Relaxed structures from a DFT study of Cl on Se's site in free-standing monolayer 1T-PtSe2

They can include metastable forms and reference structures, such as a clean host or a free molecule. Learned potentials proposed many of the starting structures, and made any amorphous part.

A slab (ClPt25Se49, net moment 1 μB), relaxed in HSE06:
75
Lattice="18.4601 0 0 -9.23 15.9869 0 0 0 19" pbc="T T F"
Se 3.838 4.347 7.99
Se 5.522 1.058 8.114
Se 9.234 1.064 8.117
Se 7.425 4.275 8.081
Se 11.105 4.272 8.119
Se 1.831 7.451 8.114
Se 5.569 7.49 8.081
Se 9.265 7.48 8.11
Se 12.951 7.456 8.148
Se -3.688 10.66 8.145
Se -0.009 10.653 8.134
Se 3.692 10.662 8.117
Se 7.406 10.678 8.119
Se 11.086 10.685 8.148
Se -1.855 13.85 8.134
Se 1.84 13.852 8.136
Se 16.585 1.049 8.207
Se 1.789 1.059 8.199
Se 12.927 1.058 8.157
Se -0.034 4.217 8.199
Se 14.846 4.225 8.216
Se -1.846 7.45 8.155
Se -5.547 13.86 8.155
Se 5.534 13.864 8.157
Se 9.236 13.942 8.216
Pt 3.684 0.013 9.449
Pt 7.378 0.005 9.419
Pt 1.903 3.23 9.371
Pt 5.562 3.217 9.373
Pt 9.243 3.202 9.411
Pt 0.007 6.381 9.449
Pt 3.721 6.406 9.372
Pt 7.405 6.407 9.388
Pt 11.09 6.399 9.431
Pt -5.53 9.597 9.447
Pt -1.843 9.588 9.447
Pt 1.847 9.585 9.419
Pt 5.548 9.601 9.411
Pt 9.241 9.602 9.431
Pt -3.694 12.794 9.447
Pt -0.006 12.786 9.436
Pt 3.683 12.782 9.439
Pt 1.835 15.983 9.439
Pt 12.925 3.194 9.452
Pt 16.586 3.168 9.542
Pt -3.678 6.384 9.468
Pt -7.386 12.807 9.468
Pt 7.382 12.794 9.452
Pt 5.512 15.972 9.493
Pt 9.191 15.978 9.542
Se 7.386 2.145 10.705
Se 11.07 2.134 10.733
Se 3.711 2.182 10.685
Se 1.899 5.32 10.685
Se 5.56 5.342 10.675
Se 9.233 5.334 10.709
Se -3.691 8.522 10.748
Se 0.015 8.525 10.738
Se 3.704 8.522 10.705
Se 7.39 8.526 10.709
Se 11.077 8.527 10.74
Se -5.542 11.727 10.748
Se -1.846 11.724 10.746
Se 1.841 11.711 10.732
Se 5.537 11.718 10.733
Se -3.686 14.935 10.738
Se -0.014 14.924 10.732
Se 14.713 2.11 10.812
Se -1.827 5.329 10.792
Se 12.915 5.326 10.76
Se 9.224 11.72 10.76
Se -7.375 14.938 10.792
Se 3.656 14.9 10.766
Se 7.338 14.884 10.812
Cl -0.314 1.95 11.01

A slab (ClPt25Se49, charge -1), relaxed in HSE06:
75
Lattice="18.4601 0 0 -9.23 15.9869 0 0 0 19" pbc="T T F"
Se 14.338 4.511 7.831
Se 11.008 4.28 8.123
Se 12.873 7.511 8.123
Se 9.229 1.067 8.183
Se 12.951 1.055 8.157
Se 7.351 4.274 8.2
Se -1.822 7.441 8.157
Se 1.865 7.441 8.23
Se 5.51 7.453 8.239
Se 9.179 7.49 8.182
Se 0.025 10.645 8.19
Se -3.693 10.659 8.183
Se 3.701 10.653 8.222
Se 7.376 10.686 8.239
Se 11.05 10.681 8.2
Se -1.83 13.846 8.199
Se 1.87 13.84 8.19
Se 5.564 13.848 8.23
Se 1.898 1.036 8.322
Se 5.541 1.054 8.25
Se 16.718 1.053 8.3
Se 0.063 4.179 8.3
Se 3.619 4.216 8.316
Se -5.526 13.858 8.251
Se 9.234 13.942 8.316
Pt 12.883 3.229 9.382
Pt 16.6 3.206 9.432
Pt 11.053 6.408 9.433
Pt 14.721 6.413 9.382
Pt 11.096 0.004 9.467
Pt 14.791 0.022 9.505
Pt 5.547 3.185 9.548
Pt 9.215 3.199 9.481
Pt -0.008 6.364 9.505
Pt 7.371 6.397 9.516
Pt -1.84 9.573 9.467
Pt 1.85 9.58 9.517
Pt 5.534 9.594 9.535
Pt 9.222 9.602 9.516
Pt 12.913 9.604 9.482
Pt -7.369 12.788 9.548
Pt -3.669 12.773 9.513
Pt 0.019 12.779 9.493
Pt 3.704 12.792 9.516
Pt -1.82 15.975 9.513
Pt 3.681 6.376 9.561
Pt 7.395 12.808 9.561
Pt -5.49 15.959 9.598
Pt 1.898 3.15 9.658
Pt -9.163 15.966 9.658
Se 14.752 2.22 10.677
Se -1.931 5.299 10.677
Se 12.905 5.339 10.684
Se 7.393 2.11 10.83
Se 11.084 2.134 10.763
Se 9.239 5.329 10.773
Se -3.69 8.518 10.763
Se -0.017 8.516 10.792
Se 3.691 8.52 10.832
Se 7.388 8.524 10.829
Se 11.081 8.519 10.773
Se -5.514 11.727 10.83
Se -1.824 11.698 10.79
Se 1.851 11.721 10.811
Se 5.543 11.728 10.832
Se 0.033 14.915 10.79
Se 3.693 14.941 10.792
Se 3.783 2.09 10.927
Se 1.82 5.325 10.875
Se 5.553 5.317 10.853
Se 9.247 11.717 10.853
Se -7.303 14.863 10.927
Se -3.624 14.882 10.853
Se 7.374 14.946 10.875
Cl 0.428 1.885 11.169

A slab (ClPt25Se49, charge +1), relaxed in rev-vdW-DF2:
75
Lattice="18.5935 0 0 -9.2967 16.1024 0 0 0 19" pbc="T T F"
Se 9.297 1.067 8.145
Se 7.425 4.289 8.136
Se 11.168 4.289 8.136
Se 5.568 7.506 8.136
Se 9.297 7.514 8.128
Se 13.026 7.507 8.136
Se -3.712 10.739 8.144
Se 3.713 10.739 8.145
Se 7.439 10.748 8.135
Se 11.155 10.748 8.135
Se 1.862 1.071 8.156
Se 5.572 1.067 8.151
Se 13.021 1.067 8.153
Se 16.73 1.072 8.159
Se -0.002 4.298 8.158
Se 3.663 4.262 8.194
Se 14.93 4.262 8.197
Se -1.85 7.513 8.152
Se 1.85 7.513 8.152
Se 0 10.737 8.16
Se -5.575 13.964 8.15
Se -1.858 13.955 8.159
Se 1.859 13.955 8.16
Se 5.575 13.965 8.152
Se 9.296 14.02 8.194
Pt 3.719 -0.001 9.487
Pt 7.437 0.001 9.478
Pt 11.156 0.001 9.479
Pt 14.873 -0.001 9.49
Pt 1.865 3.224 9.493
Pt 5.57 3.222 9.47
Pt 9.297 3.22 9.462
Pt 13.022 3.222 9.472
Pt 16.727 3.225 9.496
Pt -3.716 6.435 9.472
Pt 0 6.443 9.489
Pt 3.716 6.434 9.47
Pt 7.437 6.44 9.458
Pt 11.157 6.441 9.458
Pt -5.577 9.662 9.461
Pt -1.86 9.662 9.478
Pt 1.86 9.661 9.478
Pt 5.578 9.662 9.461
Pt 9.297 9.663 9.457
Pt -7.442 12.888 9.47
Pt -3.72 12.882 9.477
Pt 0 12.882 9.485
Pt 3.719 12.882 9.479
Pt 7.442 12.888 9.471
Pt 9.296 16.095 9.493
Se 3.716 2.145 10.82
Se 14.875 2.145 10.823
Se 7.433 2.16 10.786
Se 11.159 2.16 10.787
Se -1.857 5.368 10.822
Se 1.857 5.367 10.82
Se 5.585 5.371 10.799
Se 9.297 5.372 10.782
Se 13.008 5.373 10.801
Se -3.728 8.579 10.786
Se 0 8.59 10.811
Se 3.728 8.578 10.786
Se 7.442 8.586 10.782
Se 11.152 8.586 10.781
Se -5.591 11.806 10.785
Se -1.865 11.806 10.806
Se 1.864 11.805 10.807
Se 5.591 11.805 10.786
Se 9.297 11.801 10.799
Se -7.437 15.031 10.82
Se -3.718 15.029 10.809
Se -0.001 15.035 10.807
Se 3.716 15.028 10.812
Se 7.437 15.031 10.821
Cl -0.001 2.145 10.872

A slab (ClPt64Se127, charge +1), relaxed in r2SCAN+rVV10:
192
Lattice="29.4756 0 0 -14.7378 25.5266 0 0 0 19" pbc="T T F"
Se 5.517 1.058 8.145
Se 9.206 1.061 8.135
Se 12.894 1.06 8.132
Se 16.582 1.06 8.132
Se 20.27 1.058 8.136
Se 23.958 1.058 8.148
Se 7.35 4.249 8.134
Se 22.125 4.25 8.134
Se 11.047 4.251 8.128
Se 14.738 4.252 8.128
Se 18.428 4.251 8.128
Se -1.833 7.44 8.147
Se 1.833 7.44 8.147
Se 5.513 7.432 8.134
Se 9.205 7.442 8.127
Se 12.894 7.444 8.126
Se 16.582 7.444 8.126
Se 20.271 7.442 8.127
Se 23.963 7.432 8.134
Se -3.678 10.633 8.136
Se 0 10.634 8.145
Se 3.678 10.633 8.136
Se 7.363 10.633 8.128
Se 11.051 10.635 8.126
Se 14.738 10.636 8.125
Se 18.425 10.635 8.126
Se 22.113 10.633 8.128
Se -5.523 13.827 8.132
Se -1.84 13.827 8.141
Se 1.84 13.827 8.141
Se 5.523 13.827 8.132
Se 9.209 13.828 8.127
Se 12.895 13.829 8.126
Se 16.581 13.829 8.126
Se 20.267 13.828 8.127
Se -7.367 17.021 8.132
Se -3.682 17.019 8.14
Se 0 17.018 8.144
Se 3.682 17.019 8.14
Se 7.367 17.021 8.132
Se 11.053 17.025 8.128
Se 14.738 17.025 8.127
Se 18.422 17.025 8.128
Se -9.21 20.216 8.135
Se -5.526 20.211 8.141
Se -1.842 20.208 8.144
Se 1.842 20.208 8.144
Se 5.526 20.211 8.141
Se 9.21 20.215 8.136
Se 12.9 20.227 8.134
Se 16.575 20.227 8.133
Se -11.053 23.41 8.145
Se -7.371 23.401 8.145
Se -3.686 23.398 8.141
Se 0 23.397 8.14
Se 3.686 23.398 8.141
Se 7.371 23.401 8.146
Se 11.053 23.41 8.147
Se 1.843 1.062 8.151
Se 27.63 1.063 8.154
Se 3.625 4.22 8.189
Se 25.85 4.221 8.193
Se -0.002 4.257 8.153
Se 14.737 23.468 8.19
Pt 3.684 0 9.482
Pt 7.367 0.001 9.468
Pt 11.053 0.001 9.462
Pt 14.738 0.001 9.46
Pt 18.423 0.001 9.462
Pt 22.107 0.001 9.47
Pt 25.79 0 9.485
Pt 1.847 3.194 9.49
Pt 5.516 3.19 9.468
Pt 9.206 3.191 9.457
Pt 12.894 3.192 9.453
Pt 16.581 3.192 9.453
Pt 20.269 3.19 9.456
Pt 23.958 3.191 9.47
Pt 27.627 3.195 9.493
Pt -3.679 6.374 9.47
Pt 0 6.383 9.484
Pt 3.679 6.373 9.468
Pt 7.366 6.38 9.457
Pt 11.052 6.381 9.452
Pt 14.738 6.382 9.451
Pt 18.424 6.381 9.452
Pt 22.11 6.38 9.457
Pt -5.524 9.569 9.456
Pt -1.842 9.572 9.469
Pt 1.842 9.571 9.469
Pt 5.524 9.569 9.456
Pt 9.21 9.571 9.451
Pt 12.895 9.572 9.45
Pt 16.58 9.572 9.45
Pt 20.266 9.571 9.451
Pt -7.369 12.762 9.453
Pt -3.685 12.762 9.461
Pt 0 12.763 9.468
Pt 3.685 12.762 9.461
Pt 7.369 12.762 9.453
Pt 11.053 12.763 9.45
Pt 14.738 12.764 9.45
Pt 18.422 12.763 9.45
Pt -9.212 15.955 9.453
Pt -5.527 15.954 9.46
Pt -1.842 15.954 9.467
Pt 1.842 15.954 9.467
Pt 5.527 15.954 9.46
Pt 9.212 15.955 9.453
Pt 12.896 15.956 9.451
Pt 16.58 15.956 9.451
Pt -11.055 19.149 9.456
Pt -7.37 19.145 9.461
Pt -3.685 19.145 9.467
Pt 0 19.145 9.469
Pt 3.685 19.145 9.467
Pt 7.37 19.145 9.461
Pt 11.055 19.149 9.456
Pt 14.738 19.149 9.457
Pt -12.901 22.344 9.468
Pt -9.212 22.337 9.468
Pt -5.527 22.336 9.467
Pt -1.842 22.336 9.467
Pt 1.842 22.336 9.467
Pt 5.527 22.336 9.469
Pt 9.212 22.336 9.469
Pt 12.9 22.344 9.469
Pt 14.737 25.52 9.491
Se 3.679 2.124 10.817
Se 7.361 2.136 10.783
Se 11.049 2.134 10.779
Se 14.738 2.133 10.779
Se 18.426 2.134 10.779
Se 22.113 2.136 10.785
Se 25.795 2.124 10.82
Se -1.837 5.316 10.819
Se 1.837 5.315 10.817
Se 5.529 5.319 10.798
Se 9.21 5.32 10.781
Se 12.895 5.321 10.776
Se 16.581 5.321 10.776
Se 20.266 5.321 10.778
Se 23.946 5.32 10.799
Se -3.688 8.499 10.784
Se 0 8.511 10.803
Se 3.688 8.498 10.784
Se 7.37 8.506 10.78
Se 11.053 8.509 10.776
Se 14.738 8.509 10.775
Se 18.422 8.509 10.776
Se 22.106 8.506 10.78
Se -5.53 11.693 10.779
Se -1.845 11.697 10.792
Se 1.845 11.697 10.792
Se 5.53 11.693 10.779
Se 9.213 11.698 10.776
Se 12.896 11.7 10.775
Se 16.58 11.7 10.775
Se 20.263 11.698 10.776
Se -7.373 14.888 10.779
Se -3.688 14.888 10.788
Se 0 14.889 10.793
Se 3.688 14.888 10.788
Se 7.373 14.888 10.779
Se 11.056 14.89 10.776
Se 14.738 14.891 10.776
Se 18.42 14.89 10.776
Se -9.219 18.082 10.779
Se -5.531 18.079 10.788
Se -1.844 18.08 10.793
Se 1.844 18.08 10.793
Se 5.531 18.079 10.788
Se 9.219 18.082 10.779
Se 12.898 18.082 10.779
Se 16.577 18.082 10.779
Se -11.064 21.275 10.783
Se -7.373 21.271 10.791
Se -3.686 21.273 10.793
Se 0 21.274 10.793
Se 3.686 21.273 10.793
Se 7.373 21.271 10.791
Se 11.064 21.274 10.784
Se 14.738 21.269 10.798
Se -12.896 24.468 10.817
Se -9.211 24.463 10.801
Se -5.528 24.466 10.79
Se -1.843 24.468 10.788
Se 1.843 24.468 10.788
Se 5.527 24.468 10.793
Se 9.209 24.462 10.804
Se 12.896 24.468 10.818
Cl -0.001 2.127 10.875

A slab (ClPt25Se49, net moment 1 μB), relaxed in rev-vdW-DF2:
75
Lattice="18.5935 0 0 -9.2967 16.1024 0 0 0 19" pbc="T T F"
Se 14.756 4.363 7.993
Se 5.578 1.063 8.14
Se 9.298 1.069 8.104
Se 13.037 1.063 8.1
Se 7.417 4.299 8.103
Se 11.126 4.302 8.07
Se -1.84 7.501 8.1
Se 1.862 7.502 8.135
Se 5.558 7.507 8.128
Se 9.273 7.528 8.096
Se 12.993 7.537 8.07
Se -3.715 10.736 8.104
Se 0.012 10.728 8.119
Se 3.72 10.735 8.126
Se 7.434 10.757 8.128
Se 11.142 10.75 8.103
Se -1.85 13.95 8.121
Se 1.871 13.948 8.119
Se -5.569 13.961 8.14
Se 5.59 13.959 8.135
Se 1.891 1.055 8.182
Se 16.788 1.072 8.174
Se 0.029 4.248 8.174
Se 3.65 4.256 8.194
Se 9.296 14.035 8.194
Pt 11.167 0.003 9.428
Pt 9.289 3.221 9.421
Pt 13.007 3.234 9.387
Pt 16.68 3.252 9.377
Pt 7.43 6.442 9.437
Pt 11.145 6.447 9.401
Pt 14.859 6.442 9.387
Pt -5.582 9.668 9.421
Pt -1.856 9.651 9.428
Pt 9.292 9.667 9.438
Pt -3.706 12.873 9.448
Pt 0.01 12.876 9.444
Pt -1.845 16.096 9.448
Pt 14.889 0.009 9.454
Pt 1.889 3.193 9.532
Pt 5.578 3.215 9.457
Pt -0.001 6.425 9.454
Pt 3.711 6.428 9.469
Pt 1.862 9.655 9.452
Pt 5.576 9.663 9.45
Pt -7.432 12.884 9.458
Pt 3.726 12.883 9.452
Pt 7.445 12.895 9.47
Pt -9.258 16.09 9.532
Pt -5.551 16.087 9.496
Se 11.163 2.158 10.736
Se 14.87 2.189 10.724
Se -1.898 5.351 10.724
Se 9.299 5.369 10.742
Se 13.003 5.375 10.713
Se -3.725 8.576 10.736
Se 11.156 8.585 10.742
Se 3.769 2.123 10.839
Se 7.447 2.146 10.765
Se 1.846 5.363 10.816
Se 5.588 5.362 10.786
Se -0.008 8.582 10.768
Se 3.724 8.58 10.775
Se 7.441 8.586 10.768
Se -5.573 11.8 10.765
Se -1.851 11.793 10.763
Se 1.866 11.805 10.775
Se 5.587 11.808 10.775
Se 9.307 11.802 10.787
Se -7.392 14.997 10.839
Se -3.682 15.008 10.795
Se 0.018 15.029 10.763
Se 3.72 15.039 10.768
Se 7.434 15.043 10.816
Cl 0.283 1.983 11.007

A slab (ClPt64Se127, net moment 1 μB), relaxed in r2SCAN+rVV10:
192
Lattice="29.4756 0 0 -14.7378 25.5266 0 0 0 19" pbc="T T F"
Se 25.666 4.328 7.989
Se 5.526 1.053 8.136
Se 9.21 1.06 8.1
Se 12.896 1.063 8.087
Se 16.582 1.063 8.084
Se 20.269 1.065 8.086
Se 23.971 1.058 8.096
Se 7.354 4.254 8.109
Se 11.047 4.255 8.092
Se 14.733 4.256 8.083
Se 18.414 4.257 8.078
Se 22.084 4.261 8.065
Se -1.826 7.43 8.099
Se 1.844 7.428 8.132
Se 5.508 7.426 8.128
Se 9.198 7.443 8.106
Se 12.886 7.448 8.09
Se 16.57 7.45 8.08
Se 20.251 7.453 8.073
Se 23.932 7.463 8.066
Se -3.682 10.632 8.087
Se 0.008 10.626 8.106
Se 3.682 10.627 8.117
Se 7.359 10.63 8.114
Se 11.043 10.638 8.101
Se 14.727 10.642 8.089
Se 18.413 10.642 8.08
Se 22.101 10.642 8.079
Se -5.525 13.825 8.084
Se -1.835 13.821 8.092
Se 1.847 13.821 8.106
Se 5.525 13.824 8.111
Se 9.206 13.83 8.109
Se 12.888 13.834 8.1
Se 16.573 13.833 8.089
Se 20.261 13.83 8.082
Se -7.367 17.017 8.086
Se -3.679 17.014 8.089
Se 0.008 17.013 8.096
Se 3.689 17.015 8.105
Se 7.37 17.02 8.109
Se 11.053 17.029 8.111
Se 14.733 17.03 8.104
Se 18.418 17.023 8.089
Se -9.208 20.211 8.099
Se -5.521 20.207 8.095
Se -1.835 20.205 8.092
Se 1.85 20.204 8.096
Se 5.534 20.207 8.104
Se 9.217 20.215 8.114
Se 12.903 20.234 8.125
Se 16.573 20.221 8.106
Se -11.044 23.405 8.135
Se -7.364 23.397 8.114
Se -3.68 23.396 8.095
Se 0.005 23.396 8.088
Se 3.692 23.397 8.091
Se 7.382 23.398 8.103
Se 11.069 23.406 8.129
Se 1.874 1.045 8.181
Se 27.69 1.063 8.172
Se 0.029 4.206 8.173
Se 3.615 4.212 8.194
Se 14.74 23.481 8.191
Pt 11.06 -0.002 9.419
Pt 14.742 0 9.41
Pt 18.426 0.002 9.41
Pt 22.114 0.007 9.415
Pt 25.803 0.012 9.45
Pt 9.212 3.188 9.424
Pt 12.895 3.191 9.411
Pt 16.578 3.192 9.407
Pt 20.257 3.194 9.405
Pt 23.936 3.207 9.387
Pt 27.582 3.221 9.378
Pt 7.364 6.377 9.443
Pt 11.05 6.381 9.421
Pt 14.733 6.383 9.409
Pt 18.415 6.386 9.402
Pt 22.095 6.389 9.392
Pt 25.771 6.385 9.388
Pt -1.844 9.563 9.418
Pt 1.839 9.563 9.444
Pt 5.521 9.564 9.444
Pt 9.206 9.57 9.433
Pt 12.891 9.574 9.418
Pt 16.574 9.576 9.407
Pt 20.257 9.577 9.402
Pt 23.942 9.577 9.407
Pt -7.371 12.765 9.407
Pt -3.684 12.76 9.411
Pt 0 12.757 9.426
Pt 3.684 12.758 9.437
Pt 7.367 12.761 9.436
Pt 11.05 12.765 9.428
Pt 14.734 12.767 9.417
Pt 18.419 12.766 9.408
Pt -1.839 15.95 9.416
Pt -9.211 15.954 9.41
Pt -5.524 15.951 9.41
Pt 1.845 15.95 9.428
Pt 5.529 15.953 9.434
Pt 9.212 15.957 9.434
Pt 12.895 15.959 9.43
Pt 16.579 15.957 9.418
Pt -11.051 19.145 9.422
Pt -7.363 19.14 9.417
Pt -3.678 19.14 9.416
Pt 0.006 19.142 9.419
Pt 3.689 19.145 9.427
Pt 7.373 19.148 9.434
Pt 11.058 19.155 9.441
Pt 14.74 19.151 9.44
Pt -9.199 22.327 9.443
Pt -5.517 22.33 9.427
Pt -1.835 22.333 9.416
Pt 1.848 22.335 9.416
Pt 5.533 22.339 9.423
Pt 9.217 22.343 9.44
Pt -7.355 25.52 9.444
Pt 1.872 3.163 9.532
Pt 5.527 3.183 9.456
Pt -0.004 6.365 9.452
Pt 3.675 6.365 9.469
Pt -12.889 22.338 9.454
Pt 12.905 22.353 9.466
Pt -14.699 25.514 9.531
Pt -11.026 25.51 9.492
Se 11.058 2.127 10.741
Se 14.738 2.127 10.735
Se 18.417 2.127 10.736
Se 22.106 2.137 10.731
Se 25.785 2.171 10.721
Se -1.884 5.301 10.723
Se 12.896 5.317 10.738
Se 16.577 5.319 10.731
Se 20.258 5.323 10.724
Se 23.931 5.328 10.712
Se -3.694 8.504 10.733
Se 11.054 8.506 10.749
Se 14.736 8.509 10.736
Se 18.417 8.512 10.729
Se 22.099 8.512 10.724
Se -5.53 11.705 10.737
Se -1.849 11.693 10.741
Se 12.896 11.7 10.746
Se 16.579 11.701 10.736
Se 20.261 11.702 10.731
Se -7.369 14.891 10.734
Se -3.684 14.887 10.737
Se -0.002 14.887 10.748
Se 14.74 14.891 10.747
Se 18.423 14.891 10.736
Se -9.209 18.078 10.739
Se -5.521 18.075 10.739
Se -1.838 18.077 10.742
Se 1.845 18.08 10.749
Se -3.673 21.266 10.745
Se 0.006 21.271 10.742
Se 3.688 21.276 10.746
Se -1.834 24.461 10.74
Se 1.846 24.465 10.737
Se 5.53 24.472 10.739
Se 3.741 2.103 10.835
Se 7.383 2.127 10.76
Se 1.826 5.313 10.814
Se 5.534 5.31 10.787
Se 9.216 5.314 10.753
Se -0.013 8.506 10.761
Se 3.682 8.5 10.772
Se 7.37 8.504 10.766
Se 1.838 11.697 10.76
Se 5.526 11.694 10.761
Se 9.212 11.698 10.757
Se 3.685 14.889 10.758
Se 7.371 14.89 10.759
Se 11.056 14.891 10.756
Se 5.529 18.083 10.757
Se 9.216 18.085 10.759
Se 12.9 18.083 10.763
Se 16.586 18.079 10.751
Se -11.047 21.259 10.758
Se -7.354 21.259 10.754
Se 7.37 21.278 10.757
Se 11.059 21.279 10.769
Se 14.748 21.269 10.784
Se -12.848 24.425 10.834
Se -9.173 24.441 10.791
Se -5.508 24.456 10.755
Se 9.206 24.476 10.758
Se 12.891 24.479 10.812
Cl 0.284 1.962 11.011

A slab (ClPt25Se49, charge -1), relaxed in r2SCAN+rVV10:
75
Lattice="18.4222 0 0 -9.2111 15.9541 0 0 0 19" pbc="T T F"
Se 3.794 4.309 7.904
Se 14.629 4.309 7.903
Se 5.503 1.053 8.008
Se 9.211 1.065 7.987
Se 12.919 1.053 8.008
Se 0 4.2 8.037
Se 7.384 4.257 7.97
Se 11.038 4.257 7.97
Se -1.844 7.436 7.968
Se 1.844 7.436 7.968
Se 5.541 7.458 7.967
Se 9.211 7.456 7.976
Se 12.881 7.458 7.967
Se -3.692 10.64 7.983
Se 0 10.633 7.974
Se 3.692 10.639 7.983
Se 7.38 10.648 7.992
Se 11.043 10.648 7.992
Se -5.535 13.83 8.029
Se -1.847 13.824 7.989
Se 1.848 13.824 7.989
Se 5.535 13.83 8.029
Se 1.795 1.04 8.11
Se 16.628 1.04 8.11
Se 9.211 13.902 8.086
Pt 1.873 3.203 9.31
Pt 5.531 3.195 9.299
Pt 9.211 3.189 9.311
Pt 12.891 3.195 9.299
Pt 16.549 3.203 9.309
Pt 0 6.369 9.296
Pt 3.692 6.377 9.283
Pt 7.371 6.383 9.297
Pt 11.051 6.383 9.296
Pt 14.73 6.377 9.283
Pt -5.529 9.576 9.309
Pt -1.842 9.564 9.295
Pt 1.842 9.564 9.295
Pt 5.529 9.576 9.309
Pt 9.211 9.574 9.318
Pt -3.681 12.759 9.324
Pt 0 12.758 9.306
Pt 3.681 12.759 9.324
Pt -1.844 15.952 9.313
Pt 1.844 15.952 9.313
Pt -7.366 12.761 9.352
Pt 7.366 12.761 9.352
Pt -5.528 15.95 9.371
Pt 5.529 15.95 9.371
Pt 9.211 15.91 9.48
Se 7.364 2.122 10.64
Se 11.058 2.122 10.64
Se 3.692 2.157 10.644
Se 14.73 2.157 10.644
Se -1.853 5.314 10.605
Se 1.853 5.314 10.606
Se 5.53 5.321 10.616
Se 9.211 5.318 10.624
Se 12.892 5.321 10.615
Se -3.681 8.501 10.619
Se 0 8.506 10.616
Se 3.681 8.501 10.62
Se 7.366 8.505 10.631
Se 11.056 8.505 10.631
Se -1.835 11.687 10.631
Se 1.835 11.687 10.631
Se 0 14.887 10.63
Se -5.516 11.69 10.653
Se 5.516 11.69 10.654
Se 9.211 11.685 10.668
Se -7.324 14.849 10.736
Se 7.324 14.849 10.736
Se -3.66 14.881 10.661
Se 3.66 14.881 10.661
Cl 0 1.744 11.097

A slab (ClPt25Se49, charge -1, net moment 2 μB), relaxed in rev-vdW-DF2:
75
Lattice="18.5935 0 0 -9.2967 16.1024 0 0 0 19" pbc="T T F"
Se 3.818 4.341 7.943
Se 14.776 4.341 7.943
Se 5.558 1.064 8.031
Se 9.297 1.076 8.013
Se 13.035 1.064 8.031
Se 7.448 4.301 7.994
Se 11.146 4.301 7.994
Se -1.86 7.504 7.997
Se 1.86 7.504 7.997
Se 5.59 7.525 7.995
Se 9.297 7.524 8.002
Se 13.003 7.525 7.994
Se -3.725 10.739 8.01
Se 0 10.732 8.003
Se 3.725 10.739 8.01
Se 7.446 10.748 8.015
Se 11.147 10.748 8.015
Se -1.864 13.953 8.015
Se 1.864 13.953 8.015
Se 1.819 1.051 8.119
Se 16.774 1.052 8.119
Se 0 4.242 8.062
Se -5.585 13.959 8.051
Se 5.585 13.959 8.051
Se 9.296 14.031 8.102
Pt 7.436 -0.001 9.34
Pt 11.157 -0.001 9.34
Pt 1.89 3.23 9.338
Pt 5.583 3.224 9.328
Pt 9.297 3.22 9.336
Pt 13.011 3.224 9.328
Pt 16.703 3.23 9.338
Pt 0 6.429 9.327
Pt 3.724 6.434 9.315
Pt 7.439 6.443 9.325
Pt 11.154 6.443 9.325
Pt 14.87 6.434 9.314
Pt -5.581 9.668 9.336
Pt -1.86 9.653 9.324
Pt 1.859 9.653 9.324
Pt 5.581 9.668 9.336
Pt 9.297 9.664 9.342
Pt 0 12.877 9.334
Pt -7.436 12.882 9.375
Pt -3.716 12.879 9.351
Pt 3.716 12.879 9.351
Pt 7.435 12.882 9.375
Pt -5.579 16.1 9.391
Pt 5.579 16.1 9.392
Pt 9.297 16.063 9.484
Se -1.868 5.36 10.639
Se 1.868 5.36 10.639
Se 5.582 5.37 10.647
Se 13.011 5.37 10.647
Se -3.716 8.578 10.647
Se 0 8.585 10.648
Se 3.716 8.578 10.647
Se 7.43 2.143 10.668
Se 11.163 2.143 10.668
Se 3.725 2.173 10.672
Se 14.869 2.173 10.672
Se 9.297 5.367 10.651
Se 7.436 8.586 10.658
Se 11.158 8.586 10.658
Se -5.569 11.803 10.682
Se -1.854 11.796 10.659
Se 1.853 11.796 10.66
Se 5.569 11.803 10.682
Se 9.297 11.797 10.691
Se -3.696 15.021 10.687
Se 0 15.026 10.659
Se 3.696 15.021 10.688
Se -7.398 14.999 10.755
Se 7.398 14.999 10.755
Cl 0.001 1.817 11.057
